Relaxed point defects in NbSbRu (F-43m)

Each is one defect in a periodic cell, named by the atoms that it adds and removes. Nearby atoms may have rearranged, and its site needn't be the most stable one. Unless it was free, the lattice is the bulk crystal's, which may come from another functional.

One Nb vacancy (Nb15Ru16Sb16, charge -1, atomic moments summing to 1.7 μB), loosely relaxed in r2SCAN:
47
Lattice="-6.1613 6.1613 -6.1613 6.1613 6.1613 -6.1613 -6.1613 -6.1613 -6.1613" pbc="T T T"
Sb -9.232 3.089 -15.41
Ru -4.616 4.621 -13.868
Ru -1.557 7.707 -13.877
Sb -9.211 0.003 -12.322
Nb -6.135 0.002 -12.323
Sb -3.04 0.002 -12.323
Nb -9.249 3.069 -12.346
Sb -6.157 3.086 -12.321
Nb -3.069 3.066 -12.328
Sb -0.004 3.073 -12.322
Sb -3.084 6.162 -12.324
Nb -0.006 6.159 -12.323
Sb -0.004 9.244 -12.323
Ru -10.762 1.524 -10.803
Ru -4.622 1.551 -10.774
Ru -1.557 4.618 -10.771
Ru -4.616 7.703 -10.784
Ru -1.561 10.751 -10.759
Nb -9.25 -0.018 -9.257
Nb -3.069 -0.001 -9.259
Sb -0.004 0.004 -9.253
Nb -0.017 3.064 -9.261
Sb 3.055 3.065 -9.262
Nb 0.02 9.251 -9.252
Sb -9.233 -3.082 -9.239
Sb -6.157 0.004 -9.238
Nb -6.183 3.099 -9.226
Sb -3.11 3.104 -9.222
Nb -3.088 6.184 -9.23
Sb 0.004 6.16 -9.245
Nb 3.091 6.162 -9.229
Ru -4.616 -1.543 -7.704
Ru -1.558 1.555 -7.709
Ru -4.615 4.649 -7.675
Ru 1.54 4.614 -7.711
Ru -1.529 7.704 -7.705
Sb -3.084 0.002 -6.163
Nb -0.006 0.001 -6.167
Sb 0.004 3.08 -6.165
Nb 3.09 3.096 -6.166
Nb -3.088 3.096 -6.143
Ru -1.555 -1.551 -4.619
Ru -4.616 1.542 -4.621
Ru -1.529 4.621 -4.621
Sb -0.003 0.002 -3.082
Nb 0.021 3.074 -3.075
Ru -1.561 1.568 -1.574

One Nb vacancy (Nb15Ru16Sb16, charge -3, atomic moments summing to 1.7 μB), loosely relaxed in r2SCAN:
47
Lattice="-6.1613 6.1613 -6.1613 6.1613 6.1613 -6.1613 -6.1613 -6.1613 -6.1613" pbc="T T T"
Ru -4.635 4.634 -13.868
Nb -3.08 3.074 -12.352
Sb -9.292 0.007 -12.324
Sb -3.021 0.007 -12.327
Nb -9.243 3.075 -12.301
Sb -6.161 3.086 -12.322
Sb -3.081 6.16 -12.321
Ru -4.624 1.533 -10.79
Ru -7.688 4.632 -10.779
Ru -1.532 4.615 -10.794
Ru -4.626 7.694 -10.78
Ru -10.683 1.603 -10.709
Sb -9.277 -3.04 -9.281
Nb -3.08 -0.018 -9.25
Sb 0 0.007 -9.306
Sb -3.057 3.059 -9.268
Nb 0.022 3.07 -9.256
Nb -0.009 9.252 -9.254
Sb -3.101 -3.1 -9.222
Nb -9.24 0.019 -9.25
Sb -6.159 -0.001 -9.239
Nb -6.148 3.093 -9.233
Nb -3.081 6.143 -9.237
Sb 0 6.16 -9.245
Nb 3.08 6.185 -9.238
Ru 4.51 7.781 -7.79
Ru -4.628 -1.547 -7.694
Ru -7.693 1.542 -7.694
Ru -1.535 1.534 -7.705
Ru -4.548 4.568 -7.746
Ru 1.537 4.631 -7.691
Ru -1.536 7.697 -7.699
Sb -6.163 -3.179 -6.164
Nb -6.162 -0.014 -6.163
Sb -3.081 -0.002 -6.162
Nb 0 0.002 -6.16
Sb -6.161 3.131 -6.164
Nb -3.079 3.087 -6.178
Sb 0.001 3.08 -6.161
Nb 0.003 6.164 -6.163
Nb 3.081 3.087 -6.148
Ru -4.632 1.541 -4.635
Ru -1.535 4.634 -4.637
Ru 4.559 4.574 -4.58
Nb -0.024 3.069 -3.071
Sb -3.05 -3.046 -3.05
Sb -0.001 0.008 -3

One Sb vacancy (Nb16Ru16Sb15, charge -1, atomic moments summing to 1.6 μB), loosely relaxed in r2SCAN:
47
Lattice="-6.1613 6.1613 -6.1613 6.1613 6.1613 -6.1613 -6.1613 -6.1613 -6.1613" pbc="T T T"
Ru -4.636 4.604 -13.855
Sb -3.118 6.192 -12.356
Sb -9.204 0.009 -12.318
Sb -6.179 3.034 -12.313
Nb -9.248 3.068 -12.304
Nb -3.077 3.092 -12.319
Nb -6.218 6.097 -12.262
Sb -0.02 9.291 -12.341
Ru -1.538 -1.534 -10.766
Ru -10.778 1.538 -10.788
Ru -4.593 1.529 -10.799
Ru -1.548 4.658 -10.824
Ru -7.714 4.568 -10.734
Nb -9.25 0.016 -9.259
Sb -6.181 0.017 -9.295
Nb -3.079 6.151 -9.258
Sb 0.009 6.151 -9.283
Nb -3.079 0.01 -9.235
Sb 0.008 0.012 -9.209
Nb -6.083 3.081 -9.247
Sb -3.031 3.082 -9.245
Nb 0.045 3.08 -9.245
Nb 3.073 6.14 -9.237
Nb -0.007 9.243 -9.247
Sb 3.073 9.24 -9.246
Ru -7.719 1.595 -7.759
Ru -7.697 -4.603 -7.698
Ru -4.637 -1.527 -7.726
Ru -1.549 1.503 -7.669
Ru -4.596 4.631 -7.695
Ru 1.544 4.625 -7.702
Ru -1.536 7.692 -7.728
Sb -6.152 -3.044 -6.154
Nb -6.219 0.063 -6.235
Sb 0.008 3.045 -6.175
Nb -3.08 3.068 -6.175
Nb 3.071 3.091 -6.187
Nb 0.042 6.12 -6.209
Sb 3.12 6.155 -6.172
Nb -6.118 -6.118 -6.12
Sb -3.117 -0.03 -6.135
Ru 1.522 1.526 -4.607
Ru -4.642 1.557 -4.642
Ru -1.537 4.598 -4.635
Nb -0.01 3.082 -3.084
Sb 3.072 3.081 -3.083
Sb -0.018 -0.013 -3.036

One interstitial Nb atom (Nb17Ru16Sb16, charge +1), loosely relaxed in r2SCAN:
49
Lattice="-6.1613 6.1613 -6.1613 6.1613 6.1613 -6.1613 -6.1613 -6.1613 -6.1613" pbc="T T T"
Sb -6.099 6.104 -15.346
Ru -4.632 4.62 -13.857
Nb -3.134 3.127 -12.373
Sb -9.202 0.003 -12.317
Nb -9.232 3.077 -12.331
Sb -6.17 3.063 -12.312
Sb -3.076 6.178 -12.314
Nb -0.004 6.174 -12.321
Sb -0.007 9.217 -12.313
Ru -1.526 -1.527 -10.794
Ru -10.782 1.513 -10.811
Ru -4.62 1.537 -10.777
Nb -1.543 1.558 -10.769
Ru -7.706 4.607 -10.784
Ru -1.546 4.611 -10.787
Sb -6.179 0.008 -9.256
Sb -9.251 3.059 -9.262
Nb -3.069 6.188 -9.252
Sb -0.002 6.166 -9.252
Sb -3.069 9.24 -9.256
Nb -9.237 -0.011 -9.243
Nb -3.138 -0.05 -9.193
Nb -6.187 3.074 -9.246
Sb -3.153 3.145 -9.177
Nb 0.05 3.127 -9.196
Nb 3.079 6.148 -9.241
Nb 0.007 9.234 -9.237
Ru -4.627 -1.531 -7.705
Ru -7.706 1.538 -7.711
Ru -1.552 1.532 -7.71
Ru -4.63 4.638 -7.687
Ru 1.563 4.624 -7.7
Ru -1.535 7.7 -7.709
Sb -6.096 -3.022 -6.22
Nb -0.003 -0.003 -6.155
Sb -0.003 3.069 -6.161
Nb 3.077 3.081 -6.173
Nb -6.094 6.11 -6.215
Sb 3.026 6.107 -6.215
Nb 0.005 6.153 -6.167
Sb -3.075 0.007 -6.139
Nb -3.071 3.07 -6.135
Ru -4.619 1.539 -4.618
Ru 1.542 1.543 -4.624
Ru -1.536 4.609 -4.622
Sb -0.006 0.008 -3.111
Sb -3.069 3.065 -3.078
Nb 0.006 3.083 -3.093
Ru -1.52 1.525 -1.528

One interstitial Nb atom (Nb17Ru16Sb16, charge +3), relaxed in r2SCAN:
49
Lattice="-6.1613 6.1613 -6.1613 6.1613 6.1613 -6.1613 -6.1613 -6.1613 -6.1613" pbc="T T T"
Sb -6.094 6.086 -15.333
Ru -1.531 1.544 -13.84
Ru -4.602 4.608 -13.843
Nb -3.15 3.147 -12.383
Nb -9.212 3.064 -12.324
Sb -6.176 3.065 -12.318
Sb -3.082 6.203 -12.322
Nb -0.021 6.187 -12.319
Sb -0.013 9.225 -12.311
Ru -1.534 -1.522 -10.777
Ru -10.791 1.507 -10.815
Ru -4.598 1.541 -10.777
Nb -1.498 1.572 -10.755
Ru -7.699 4.603 -10.783
Ru -1.566 4.603 -10.807
Ru 1.531 7.701 -10.779
Nb -9.216 -0.003 -9.256
Sb -6.181 0.001 -9.256
Sb -9.253 3.062 -9.26
Nb -3.075 6.188 -9.261
Sb -0.008 6.15 -9.258
Sb -3.072 9.226 -9.255
Nb -3.153 -0.064 -9.177
Nb -6.184 3.076 -9.245
Nb 0.057 3.143 -9.182
Sb -3.154 3.15 -9.172
Nb 3.077 6.155 -9.23
Nb -0.006 9.218 -9.244
Ru -4.599 -1.521 -7.719
Ru -7.7 1.54 -7.717
Ru -1.569 1.513 -7.723
Ru -4.64 4.639 -7.682
Ru 1.566 4.635 -7.691
Ru -1.53 7.698 -7.716
Sb -6.089 -3.009 -6.237
Sb -0.009 3.064 -6.176
Nb 3.076 3.092 -6.169
Nb -6.085 6.096 -6.223
Sb 3.042 6.111 -6.209
Sb -3.034 6.155 -6.165
Nb 0.019 6.151 -6.17
Sb -3.083 -0.002 -6.119
Nb -0.02 0.002 -6.138
Nb -3.076 3.059 -6.134
Ru 1.532 1.544 -4.622
Ru -1.53 4.602 -4.624
Sb -0.012 0.009 -3.098
Sb -3.072 3.068 -3.092
Nb -0.007 3.074 -3.109

One interstitial Nb atom (Nb17Ru16Sb16, charge +2, atomic moments summing to 0.9 μB), relaxed in r2SCAN:
49
Lattice="-6.1613 6.1613 -6.1613 6.1613 6.1613 -6.1613 -6.1613 -6.1613 -6.1613" pbc="T T T"
Sb -6.096 6.093 -15.338
Ru -4.615 4.609 -13.858
Ru -1.539 1.54 -13.85
Nb -3.137 3.138 -12.382
Sb -9.229 0.007 -12.315
Nb -9.226 3.076 -12.325
Sb -6.171 3.069 -12.314
Nb -6.163 6.158 -12.31
Sb -3.072 6.173 -12.315
Nb -3.077 9.227 -12.323
Sb -0.009 9.229 -12.313
Ru -1.54 -1.528 -10.781
Ru -4.604 1.538 -10.783
Nb -1.533 1.542 -10.78
Ru 1.526 1.537 -10.785
Ru -7.7 4.616 -10.785
Ru -1.539 4.604 -10.784
Ru -4.621 7.699 -10.784
Sb -6.172 0.008 -9.253
Sb -9.23 3.07 -9.252
Sb -0.007 6.172 -9.252
Sb -3.072 9.228 -9.253
Nb -3.137 -0.06 -9.184
Nb -9.226 -0.003 -9.246
Nb -6.175 3.078 -9.243
Sb -3.143 3.145 -9.176
Nb 0.059 3.138 -9.184
Nb -3.08 6.173 -9.245
Nb -0.001 9.224 -9.245
Ru -4.615 -1.536 -7.713
Ru -7.7 1.537 -7.706
Ru -1.539 1.538 -7.718
Ru -4.626 4.627 -7.695
Ru 1.542 4.615 -7.707
Ru -1.539 7.7 -7.705
Sb -6.096 -3.015 -6.229
Nb -6.163 0.012 -6.164
Sb -0.007 3.07 -6.15
Nb -6.101 6.1 -6.222
Sb 3.022 6.096 -6.226
Nb -0.011 6.161 -6.161
Sb -3.073 0.007 -6.149
Nb -3.08 3.077 -6.149
Ru -4.621 1.538 -4.623
Ru -1.54 4.617 -4.622
Nb -3.076 -0.001 -3.095
Sb -0.009 0.008 -3.093
Sb -3.072 3.069 -3.093
Nb -0.001 3.077 -3.098

One interstitial Sb atom (Nb16Ru16Sb17, charge -1), loosely relaxed in r2SCAN:
49
Lattice="-6.1613 6.1613 -6.1613 6.1613 6.1613 -6.1613 -6.1613 -6.1613 -6.1613" pbc="T T T"
Ru -4.718 7.516 -17.037
Sb -6.174 6.123 -15.393
Sb -2.105 10.004 -14.404
Ru -4.621 4.597 -13.868
Nb -9.233 3.018 -12.528
Sb -0.044 3.009 -12.365
Sb -3.067 -0.001 -12.28
Sb -6.175 3.039 -12.326
Nb -3.107 3.065 -12.342
Nb -6.174 6.119 -12.311
Sb -3.092 6.138 -12.334
Nb -3.103 9.173 -12.12
Ru -7.614 4.667 -10.859
Ru -4.596 1.495 -10.797
Ru -1.586 4.564 -10.798
Ru -4.658 7.649 -10.769
Ru -1.547 10.71 -10.732
Sb -9.248 -3.041 -9.251
Nb -9.254 0.033 -9.253
Sb -6.17 -0.028 -9.257
Nb -5.986 3.013 -9.282
Sb -3.079 3.025 -9.25
Nb -3.079 6.102 -9.251
Sb -0.026 6.123 -9.26
Nb -3.087 -0.066 -9.241
Nb -0.171 3.014 -9.231
Sb -6.125 6.142 -9.233
Nb 3.073 6.279 -9.221
Sb -3.091 9.158 -9.242
Nb 0.016 9.207 -9.22
Ru -4.628 -1.601 -7.754
Ru -1.58 1.493 -7.694
Ru -4.573 4.558 -7.707
Ru -1.513 7.649 -7.735
Ru 4.589 7.7 -7.731
Ru -7.62 1.405 -7.629
Ru 1.469 4.684 -7.607
Nb -6.165 -0.083 -6.172
Sb -3.097 -0.026 -6.186
Sb 0.005 3.041 -6.178
Nb -3.059 3.052 -6.155
Nb -6.173 6.054 -6.173
Sb -3.07 6.127 -6.172
Nb 0.006 6.119 -6.18
Sb -6.103 3.01 -6.109
Ru -4.598 1.524 -4.602
Ru -1.542 4.593 -4.624
Sb -3.958 -2.456 -3.991
Nb -0.029 3.055 -3.109

Nb in place of one Ru atom (Nb17Ru15Sb16, charge +1), loosely relaxed in r2SCAN:
48
Lattice="-6.1613 6.1613 -6.1613 6.1613 6.1613 -6.1613 -6.1613 -6.1613 -6.1613" pbc="T T T"
Nb -3.067 6.122 -15.367
Sb -3.084 9.214 -15.394
Ru -4.641 4.604 -13.853
Ru -1.532 7.702 -13.839
Nb -9.13 3.17 -12.416
Sb -0.086 3.161 -12.404
Nb -0.097 12.192 -12.403
Sb -9.245 -0.013 -12.297
Sb -3.096 0.01 -12.299
Sb -6.158 3.062 -12.306
Nb -3.131 3.087 -12.333
Sb -3.107 6.171 -12.331
Nb -0.017 6.183 -12.336
Sb 0.005 9.218 -12.305
Nb 1.45 1.616 -10.866
Ru -4.635 1.538 -10.784
Ru -7.688 4.632 -10.783
Ru -1.596 4.657 -10.77
Ru 1.528 7.701 -10.783
Ru -1.568 10.743 -10.787
Sb -6.19 0.013 -9.257
Sb -3.096 3.056 -9.253
Sb 0.01 6.165 -9.258
Sb 3.053 9.246 -9.256
Nb -3.108 -0.022 -9.225
Sb -0.005 -0.004 -9.241
Nb -6.15 3.086 -9.23
Nb -3.077 6.134 -9.246
Nb 3.086 6.157 -9.219
Nb -0.02 9.224 -9.23
Nb -0.091 3.153 -9.116
Ru -4.615 -1.499 -7.751
Ru -1.568 1.539 -7.669
Ru -4.641 4.588 -7.717
Ru 1.521 4.632 -7.673
Ru -1.528 7.697 -7.717
Ru 4.567 7.685 -7.744
Nb -0.019 -0.015 -6.151
Nb -3.085 3.063 -6.169
Nb 3.077 3.084 -6.152
Nb 0.011 6.147 -6.17
Sb -3.106 0.005 -6.138
Sb 0.004 3.061 -6.14
Ru 1.528 1.533 -4.63
Ru -1.532 4.591 -4.626
Sb 0.011 0.015 -3.087
Nb -0.018 3.091 -3.109
Sb 3.054 3.053 -3.09

Nb in place of one Ru atom (Nb17Ru15Sb16, charge +3, atomic moments summing to 1.8 μB), relaxed in r2SCAN:
48
Lattice="-6.1613 6.1613 -6.1613 6.1613 6.1613 -6.1613 -6.1613 -6.1613 -6.1613" pbc="T T T"
Sb -6.2 5.988 -15.361
Nb -3.078 6.132 -15.361
Ru -4.596 4.574 -13.838
Nb -3.099 3.036 -12.35
Sb -6.179 3.055 -12.325
Nb -6.127 6.123 -12.311
Sb -3.057 6.132 -12.305
Nb -3.064 9.226 -12.323
Sb -9.356 0.093 -12.232
Ru -4.646 1.52 -10.807
Ru -7.678 4.628 -10.8
Ru -1.472 4.571 -10.81
Ru -4.598 7.655 -10.781
Ru -1.567 10.725 -10.805
Nb 1.231 1.737 -10.627
Sb -6.182 0.004 -9.27
Nb -3.096 -0.022 -9.278
Sb -3.16 3.044 -9.279
Sb -6.149 6.161 -9.254
Sb 0.024 6.245 -9.275
Sb -3.094 9.212 -9.253
Sb -9.185 3.089 -9.232
Nb -6.164 3.074 -9.25
Nb -3.065 6.131 -9.224
Nb -0.008 9.195 -9.246
Nb -0.317 3.396 -8.905
Ru -4.589 -1.506 -7.762
Ru -7.682 1.524 -7.689
Ru -1.495 1.52 -7.719
Ru -4.621 4.624 -7.704
Ru 1.518 4.632 -7.683
Ru -1.571 7.681 -7.697
Sb -6.207 -3.033 -6.384
Nb -3.068 -3.04 -6.201
Nb -6.122 0.012 -6.201
Sb -3.063 0.012 -6.181
Sb -6.148 3.073 -6.163
Nb -3.07 3.099 -6.186
Nb -0.029 6.148 -6.175
Sb 3.072 6.148 -6.169
Sb 0.024 3.049 -6.065
Ru -4.604 1.539 -4.664
Ru -1.575 4.631 -4.639
Nb -3.068 -0.007 -3.092
Sb -3.099 3.074 -3.112
Nb -0.01 3.082 -3.14
Ru -1.579 1.509 -1.605
Nb -0.055 -0.055 -0.058

Nb in place of one Ru atom (Nb17Ru15Sb16, charge +2, atomic moments summing to 2.6 μB), loosely relaxed in r2SCAN:
48
Lattice="-6.1613 6.1613 -6.1613 6.1613 6.1613 -6.1613 -6.1613 -6.1613 -6.1613" pbc="T T T"
Ru -1.536 7.694 -13.856
Ru -4.625 4.596 -13.845
Nb -9.202 3.116 -12.365
Sb -0.069 3.144 -12.374
Sb -3.097 0.014 -12.31
Sb -6.173 3.071 -12.314
Nb -3.118 3.089 -12.332
Sb -3.103 6.176 -12.326
Nb -0.016 6.178 -12.333
Sb 0 9.216 -12.313
Ru -4.635 1.542 -10.783
Nb 1.42 1.513 -10.808
Ru -1.574 4.658 -10.775
Ru 1.532 7.698 -10.785
Ru -1.568 10.747 -10.801
Sb -6.173 0.01 -9.253
Sb -3.091 3.072 -9.252
Nb -3.082 6.156 -9.255
Sb 0.003 6.179 -9.255
Sb 3.061 9.238 -9.253
Sb -0.071 -0.052 -9.178
Nb -9.205 -0.04 -9.209
Nb -3.119 -0.008 -9.236
Nb -6.157 3.084 -9.24
Nb 3.08 6.163 -9.236
Nb -0.012 9.226 -9.238
Nb -0.064 3.177 -9.148
Ru -4.626 -1.523 -7.727
Ru -1.574 1.549 -7.666
Ru -4.654 4.601 -7.723
Ru 1.516 4.64 -7.684
Ru -1.528 7.708 -7.724
Nb -6.232 6.062 -6.262
Nb -3.082 3.07 -6.168
Nb 3.08 3.089 -6.161
Sb -3.051 6.156 -6.171
Nb 0.013 6.157 -6.167
Sb -3.103 -0.002 -6.148
Nb -0.016 -0.008 -6.145
Sb 0.002 3.069 -6.144
Ru -1.535 -1.532 -4.629
Ru 1.532 1.541 -4.626
Ru -1.53 4.601 -4.616
Sb -3.088 -3.087 -3.089
Sb 0.001 0.013 -3.108
Nb -0.013 3.087 -3.098
Sb 3.061 3.071 -3.085
Ru -1.567 1.523 -1.576

Nb in place of one Ru atom (Nb17Ru15Sb16, charge +4, atomic moments summing to 0.9 μB), relaxed in r2SCAN:
48
Lattice="-6.1613 6.1613 -6.1613 6.1613 6.1613 -6.1613 -6.1613 -6.1613 -6.1613" pbc="T T T"
Nb -3.09 6.132 -15.364
Sb -6.201 5.97 -15.302
Ru -1.544 7.691 -13.86
Ru -4.584 4.559 -13.826
Sb -3.094 0.004 -12.314
Nb -3.1 3.041 -12.328
Sb -6.191 3.058 -12.312
Nb -6.122 6.117 -12.292
Sb -3.052 6.136 -12.301
Nb -3.062 9.248 -12.326
Sb -9.358 0.085 -12.242
Ru -4.649 1.531 -10.796
Ru -1.454 4.577 -10.807
Ru -4.59 7.662 -10.787
Ru -1.533 10.735 -10.809
Nb 1.131 1.68 -10.689
Sb -6.193 0.014 -9.269
Nb -3.094 -0.001 -9.278
Sb -3.138 3.05 -9.274
Nb -6.188 3.071 -9.252
Sb 3.056 3.067 -9.256
Sb -6.142 6.162 -9.271
Sb 0.025 6.242 -9.267
Sb -3.079 9.219 -9.26
Nb -3.061 6.132 -9.225
Nb 0.013 9.185 -9.232
Nb -0.262 3.376 -8.923
Ru -4.576 -1.494 -7.779
Ru -1.477 1.521 -7.716
Ru -4.633 4.603 -7.718
Ru 1.517 4.654 -7.66
Ru -1.567 7.684 -7.703
Sb -6.209 -2.961 -6.4
Nb -6.244 6.03 -6.279
Nb -3.083 -3.037 -6.204
Nb -6.116 0.034 -6.206
Sb -3.059 0.017 -6.178
Sb -6.142 3.047 -6.16
Nb -3.065 3.1 -6.185
Nb -0.043 6.158 -6.165
Sb 0.025 3.053 -6.069
Ru -4.594 1.532 -4.654
Ru -1.541 -1.537 -4.629
Ru -1.57 4.626 -4.637
Nb -3.062 -0.003 -3.07
Sb -3.082 3.068 -3.103
Nb 0.013 3.092 -3.15
Ru -1.54 1.509 -1.585

Nb in place of one Sb atom (Nb17Ru16Sb15, charge +4, atomic moments summing to 1.8 μB), relaxed in r2SCAN:
48
Lattice="-6.1613 6.1613 -6.1613 6.1613 6.1613 -6.1613 -6.1613 -6.1613 -6.1613" pbc="T T T"
Nb -3.082 6.1 -15.403
Ru -1.538 1.542 -13.857
Ru -4.643 4.622 -13.853
Nb -12.309 0.006 -12.321
Sb -9.224 0.012 -12.316
Sb -6.17 3.049 -12.323
Nb -3.082 3.085 -12.329
Sb -3.109 6.168 -12.332
Nb -0.044 6.177 -12.347
Nb -3.083 9.236 -12.263
Sb -0.007 9.276 -12.327
Ru -1.539 -1.53 -10.785
Ru -4.609 1.531 -10.796
Ru -1.531 4.631 -10.799
Ru 1.518 7.698 -10.803
Ru -10.688 1.626 -10.701
Ru -7.777 4.529 -10.695
Sb -6.17 0.004 -9.279
Nb -3.082 6.164 -9.251
Sb 0 6.16 -9.257
Nb -3.082 -0.002 -9.242
Sb 0.002 0.004 -9.236
Nb -9.206 3.083 -9.242
Nb -6.059 3.082 -9.245
Sb -3.064 3.082 -9.244
Nb -0.053 3.079 -9.248
Nb -0.006 9.242 -9.246
Sb 3.072 9.242 -9.245
Ru -7.777 1.632 -7.798
Ru 1.635 4.533 -7.794
Ru -4.643 -1.526 -7.705
Ru -1.531 1.528 -7.696
Ru -4.608 4.629 -7.698
Ru -1.538 7.69 -7.708
Sb -6.159 -3.07 -6.161
Nb -3.083 -3.076 -6.228
Sb -3.109 -0.005 -6.16
Nb -0.043 -0.019 -6.15
Nb -3.082 3.077 -6.163
Sb -0.001 3.07 -6.168
Nb 0.014 6.155 -6.173
Sb 3.099 6.154 -6.174
Ru 1.518 1.525 -4.629
Ru -1.538 4.619 -4.637
Sb -0.007 -0.001 -3.052
Nb -3.083 0.062 -3.091
Nb -0.006 3.081 -3.084
Sb 3.072 3.081 -3.083

Nb in place of one Sb atom (Nb17Ru16Sb15, charge -2), relaxed in r2SCAN:
48
Lattice="-6.1613 6.1613 -6.1613 6.1613 6.1613 -6.1613 -6.1613 -6.1613 -6.1613" pbc="T T T"
Ru -4.626 4.622 -13.861
Sb -9.257 0.02 -12.307
Nb -6.181 0.004 -12.324
Sb -6.164 3.082 -12.324
Nb -3.082 3.081 -12.329
Nb -6.142 6.165 -12.331
Sb -3.068 6.182 -12.345
Ru -4.604 1.521 -10.806
Ru -1.56 4.639 -10.806
Ru -4.627 7.694 -10.79
Ru 1.538 1.586 -10.741
Ru -7.703 4.574 -10.74
Nb -9.243 0.02 -9.247
Sb -6.164 0.003 -9.245
Nb -3.082 -0.002 -9.246
Sb -0.001 0.002 -9.246
Nb -6.134 3.08 -9.246
Sb -3.081 3.081 -9.245
Nb -0.03 3.08 -9.247
Nb -3.081 6.162 -9.246
Sb 0.001 6.16 -9.245
Nb -0.001 9.241 -9.246
Ru -7.702 1.587 -7.752
Ru 1.541 4.574 -7.754
Ru -4.626 -1.534 -7.705
Ru -1.559 1.521 -7.688
Ru -4.603 4.639 -7.688
Ru -1.536 7.694 -7.705
Sb -6.162 -3.08 -6.163
Nb -6.142 -0.004 -6.161
Sb -6.162 3.082 -6.166
Nb -3.08 3.081 -6.165
Sb 0.001 3.082 -6.167
Nb 3.08 3.08 -6.183
Sb 3.065 6.143 -6.184
Nb 6.139 6.157 -6.171
Nb -3.082 -3.081 -6.146
Sb -3.067 -0.019 -6.145
Ru -4.627 1.538 -4.633
Ru -1.536 4.622 -4.633
Ru 4.624 4.628 -4.629
Nb -3.082 -3.08 -3.085
Nb -3.082 -0.018 -3.086
Sb -0.001 -0.001 -3.084
Sb -3.082 3.082 -3.084
Nb -0.001 3.08 -3.086
Sb 3.08 3.082 -3.084
Ru -1.537 1.537 -1.538

Nb in place of one Sb atom (Nb17Ru16Sb15, charge -4), relaxed in r2SCAN:
48
Lattice="-6.1613 6.1613 -6.1613 6.1613 6.1613 -6.1613 -6.1613 -6.1613 -6.1613" pbc="T T T"
Ru -7.694 4.627 -16.945
Ru -4.63 4.616 -13.863
Sb -9.245 0.006 -12.32
Nb -6.173 0.003 -12.324
Sb -6.162 3.081 -12.322
Nb -3.083 3.08 -12.324
Sb -0.002 3.083 -12.323
Nb -6.152 6.166 -12.331
Sb -3.081 6.167 -12.331
Ru -4.606 1.532 -10.795
Ru 1.515 1.521 -10.806
Ru -1.558 4.628 -10.793
Sb -6.162 0.004 -9.247
Nb -3.083 0.003 -9.247
Sb -0.001 0.004 -9.244
Nb -9.242 0.06 -9.246
Nb -6.208 3.078 -9.248
Sb -3.083 3.081 -9.245
Nb 0.042 3.082 -9.246
Nb -3.081 6.156 -9.246
Sb -0.001 6.16 -9.248
Nb -0.001 9.241 -9.246
Ru -7.694 -4.618 -7.7
Ru -4.63 -1.536 -7.711
Ru -7.676 1.517 -7.681
Ru -1.557 1.534 -7.7
Ru -4.608 4.627 -7.7
Ru 1.512 4.641 -7.686
Ru -1.533 7.696 -7.71
Nb -6.151 -0.004 -6.161
Sb -3.081 -0.003 -6.161
Sb -6.161 3.083 -6.166
Nb -3.08 3.081 -6.171
Sb -0.001 3.08 -6.167
Nb 3.079 3.079 -6.225
Sb 3.079 6.156 -6.172
Nb 6.148 6.156 -6.171
Nb -3.08 -3.08 -6.106
Ru -1.515 -1.516 -4.648
Ru -4.631 1.544 -4.631
Ru 1.53 1.534 -4.622
Ru -1.533 4.616 -4.631
Nb -3.079 -3.08 -3.084
Nb -3.083 -0.059 -3.087
Sb 0 -0.001 -3.082
Sb -3.081 3.081 -3.084
Nb -0.001 3.081 -3.086
Sb 3.08 3.081 -3.085

Nb in place of one Sb atom (Nb17Ru16Sb15, charge -3, atomic moments summing to 0.9 μB), relaxed in r2SCAN:
48
Lattice="-6.1613 6.1613 -6.1613 6.1613 6.1613 -6.1613 -6.1613 -6.1613 -6.1613" pbc="T T T"
Ru -4.628 4.619 -13.862
Sb -9.252 0.015 -12.312
Sb -6.163 3.081 -12.323
Nb -3.083 3.08 -12.328
Nb -6.147 6.165 -12.331
Sb -3.073 6.176 -12.34
Ru -1.535 -1.534 -10.787
Ru -4.605 1.527 -10.799
Ru 1.524 1.553 -10.774
Ru -7.687 4.61 -10.775
Ru -1.559 4.633 -10.8
Nb -9.243 0.041 -9.247
Sb -6.163 0.003 -9.246
Nb -3.082 -0.001 -9.247
Sb -0.001 0.003 -9.245
Nb -6.164 3.08 -9.247
Sb -3.082 3.081 -9.245
Nb 0.001 3.081 -9.246
Nb -3.081 6.16 -9.247
Sb -0.001 6.16 -9.246
Nb -0.001 9.241 -9.246
Ru -7.696 -4.621 -7.7
Ru -4.628 -1.535 -7.708
Ru -1.559 1.528 -7.694
Ru -7.687 1.552 -7.718
Ru -4.604 4.633 -7.694
Ru 1.523 4.609 -7.718
Ru -1.535 7.695 -7.707
Sb -6.163 -3.079 -6.163
Nb -6.147 -0.004 -6.162
Sb -3.073 -0.012 -6.152
Sb -6.162 3.082 -6.166
Nb -3.081 3.081 -6.167
Sb 0 3.08 -6.166
Nb 3.079 3.08 -6.206
Sb 3.071 6.149 -6.178
Nb -0.015 6.164 -6.163
Nb 6.143 6.157 -6.17
Nb -3.081 -3.081 -6.125
Ru -4.629 1.54 -4.632
Ru 1.532 1.533 -4.625
Ru -1.535 4.62 -4.632
Nb -3.081 -3.079 -3.084
Nb -3.082 -0.04 -3.086
Sb 0 -0.001 -3.083
Sb -3.082 3.081 -3.084
Nb -0.001 3.081 -3.086
Sb 3.08 3.081 -3.084
